Relaxed surfaces of ZrH2 (I4/mmm)

Miller indices refer to the conventional cell with roughly a = 3.5 Å, c = 4.5 Å. A slab's termination, or an adsorbate's site, needn't be the most stable one. Unless it was free, the lattice is the bulk crystal's, which may come from another functional.

A (101) slab (8 H and 4 Zr atoms), relaxed in r2SCAN:
12
Lattice="3.3331 0 0 1.4738 2.9896 0 0 0 24.649" pbc="T T F"
H 0.115 0.072 7.361
Zr 1.746 1.086 8.216
H 3.423 2.129 8.84
H 1.981 1.232 10.223
Zr 3.674 2.285 10.961
H 0.543 0.338 11.637
H 3.946 2.454 13.012
Zr 0.816 0.507 13.688
H 2.508 1.56 14.426
H 1.066 0.663 15.809
Zr 2.744 1.706 16.433
H 4.374 2.72 17.288

A (101) slab with H added as an adsorbate (33 H and 16 Zr atoms), relaxed in r2SCAN with the first 24 atoms held:
49
Lattice="6.6662 0 0 2.9476 5.9791 0 0 0 24.649" pbc="T T F"
H 0.115 0.072 6.111
H 3.448 0.072 6.111
H 1.589 3.061 6.111
H 4.922 3.061 6.111
Zr 1.746 1.086 6.966
Zr 5.079 1.086 6.966
Zr 3.22 4.075 6.966
Zr 6.553 4.075 6.966
H 3.423 2.129 7.59
H 6.756 2.129 7.59
H 4.897 5.119 7.59
H 8.23 5.119 7.59
H 1.981 1.232 8.973
H 5.314 1.232 8.973
H 3.455 4.222 8.973
H 6.788 4.222 8.973
Zr 3.674 2.285 9.711
Zr 7.007 2.285 9.711
Zr 5.148 5.275 9.711
Zr 8.481 5.275 9.711
H 0.543 0.338 10.387
H 3.877 0.338 10.387
H 2.017 3.328 10.387
H 5.35 3.328 10.387
H 3.937 2.444 11.773
H 7.265 2.444 11.769
H 5.408 5.43 11.77
H 8.737 5.431 11.76
Zr 0.804 0.496 12.433
Zr 4.144 0.506 12.438
Zr 2.291 3.488 12.437
Zr 5.611 3.486 12.45
H 7.281 4.524 13.136
H 2.482 1.539 13.216
H 5.816 1.54 13.213
H 3.957 4.527 13.213
H 0.971 0.597 14.417
H 4.32 0.638 14.562
H 2.49 3.58 14.561
H 5.769 3.579 14.569
Zr 7.469 4.636 15.135
Zr 6.019 1.636 15.249
Zr 4.137 4.661 15.249
Zr 2.616 1.618 15.26
H 7.617 2.764 15.98
H 5.857 5.596 15.981
H 9.009 5.594 15.984
H 4.289 2.658 16.065
H 1.08 0.659 16.293

A (101) slab with N added as an adsorbate (32 H, 1 N and 16 Zr atoms), relaxed in r2SCAN with the first 24 atoms held:
49
Lattice="6.6662 0 0 2.9476 5.9791 0 0 0 24.649" pbc="T T F"
H 0.115 0.072 6.111
H 3.448 0.072 6.111
H 1.589 3.061 6.111
H 4.922 3.061 6.111
Zr 1.746 1.086 6.966
Zr 5.079 1.086 6.966
Zr 3.22 4.075 6.966
Zr 6.553 4.075 6.966
H 3.423 2.129 7.59
H 6.756 2.129 7.59
H 4.897 5.119 7.59
H 8.23 5.119 7.59
H 1.981 1.232 8.973
H 5.314 1.232 8.973
H 3.455 4.222 8.973
H 6.788 4.222 8.973
Zr 3.674 2.285 9.711
Zr 7.007 2.285 9.711
Zr 5.148 5.275 9.711
Zr 8.481 5.275 9.711
H 0.543 0.338 10.387
H 3.877 0.338 10.387
H 2.017 3.328 10.387
H 5.35 3.328 10.387
H 3.888 2.418 11.783
H 7.214 2.416 11.776
H 5.356 5.402 11.776
H 8.689 5.404 11.759
Zr 0.744 0.463 12.453
Zr 4.094 0.499 12.45
Zr 5.535 3.442 12.469
Zr 2.258 3.451 12.45
H 7.206 4.482 13.04
H 2.411 1.5 13.233
H 5.727 1.503 13.244
H 3.88 4.472 13.244
H 0.812 0.505 14.343
H 4.175 0.575 14.569
H 2.362 3.49 14.569
H 5.563 3.46 14.585
Zr 7.273 4.523 15.002
Zr 5.965 1.43 15.427
Zr 2.398 1.491 15.405
Zr 3.921 4.718 15.427
H 7.403 2.825 15.991
H 5.807 5.391 15.991
H 8.651 5.38 16.05
H 4.11 2.556 16.191
N 0.898 0.558 16.417

A (101) slab with N added as an adsorbate (32 H, 1 N and 16 Zr atoms), relaxed in r2SCAN with the first 24 atoms held:
49
Lattice="6.6662 0 0 2.9476 5.9791 0 0 0 24.649" pbc="T T F"
H 0.115 0.072 6.111
H 3.448 0.072 6.111
H 1.589 3.061 6.111
H 4.922 3.061 6.111
Zr 1.746 1.086 6.966
Zr 5.079 1.086 6.966
Zr 3.22 4.075 6.966
Zr 6.553 4.075 6.966
H 3.423 2.129 7.59
H 6.756 2.129 7.59
H 4.897 5.119 7.59
H 8.23 5.119 7.59
H 1.981 1.232 8.973
H 5.314 1.232 8.973
H 3.455 4.222 8.973
H 6.788 4.222 8.973
Zr 3.674 2.285 9.711
Zr 7.007 2.285 9.711
Zr 5.148 5.275 9.711
Zr 8.481 5.275 9.711
H 0.543 0.338 10.387
H 3.877 0.338 10.387
H 2.017 3.328 10.387
H 5.35 3.328 10.387
H 7.275 2.44 11.766
H 3.939 2.45 11.764
H 5.405 5.446 11.766
H 8.745 5.439 11.756
Zr 4.144 0.513 12.427
Zr 2.292 3.49 12.427
Zr 5.615 3.492 12.42
Zr 0.796 0.495 12.474
H 7.293 4.536 13.106
H 2.486 1.546 13.188
H 5.819 1.562 13.188
H 3.974 4.529 13.188
H 4.351 0.658 14.52
H 2.514 3.612 14.52
H 5.844 3.634 14.492
H 1.016 0.632 14.608
Zr 7.541 4.69 15.077
Zr 2.696 1.677 15.22
Zr 6.004 1.706 15.224
Zr 4.185 4.631 15.224
H 7.662 2.749 16.032
H 5.853 5.656 16.032
H 9.108 5.665 16.049
N 4.323 2.689 16.308
H 4.343 2.701 17.328

A (101) slab (32 H and 16 Zr atoms), relaxed in r2SCAN with the first 24 atoms held:
48
Lattice="6.6662 0 0 2.9476 5.9791 0 0 0 24.649" pbc="T T F"
H 0.115 0.072 6.111
H 3.448 0.072 6.111
H 1.589 3.061 6.111
H 4.922 3.061 6.111
Zr 1.746 1.086 6.966
Zr 5.079 1.086 6.966
Zr 3.22 4.075 6.966
Zr 6.553 4.075 6.966
H 3.423 2.129 7.59
H 6.756 2.129 7.59
H 4.897 5.119 7.59
H 8.23 5.119 7.59
H 1.981 1.232 8.973
H 5.314 1.232 8.973
H 3.455 4.222 8.973
H 6.788 4.222 8.973
Zr 3.674 2.285 9.711
Zr 7.007 2.285 9.711
Zr 5.148 5.275 9.711
Zr 8.481 5.275 9.711
H 0.543 0.338 10.387
H 3.877 0.338 10.387
H 2.017 3.328 10.387
H 5.35 3.328 10.387
H 3.951 2.457 11.762
H 7.285 2.457 11.761
H 5.425 5.447 11.761
H 8.759 5.448 11.762
Zr 0.824 0.512 12.432
Zr 4.157 0.512 12.432
Zr 2.297 3.502 12.432
Zr 5.63 3.502 12.431
H 2.514 1.564 13.169
H 5.85 1.564 13.168
H 3.989 4.555 13.168
H 7.322 4.554 13.169
H 1.069 0.665 14.555
H 4.404 0.665 14.555
H 2.544 3.656 14.555
H 5.876 3.655 14.553
Zr 2.751 1.711 15.176
Zr 6.084 1.711 15.178
Zr 4.225 4.7 15.178
Zr 7.557 4.7 15.177
H 4.379 2.724 16.032
H 7.711 2.722 16.032
H 5.851 5.713 16.032
H 9.185 5.712 16.034
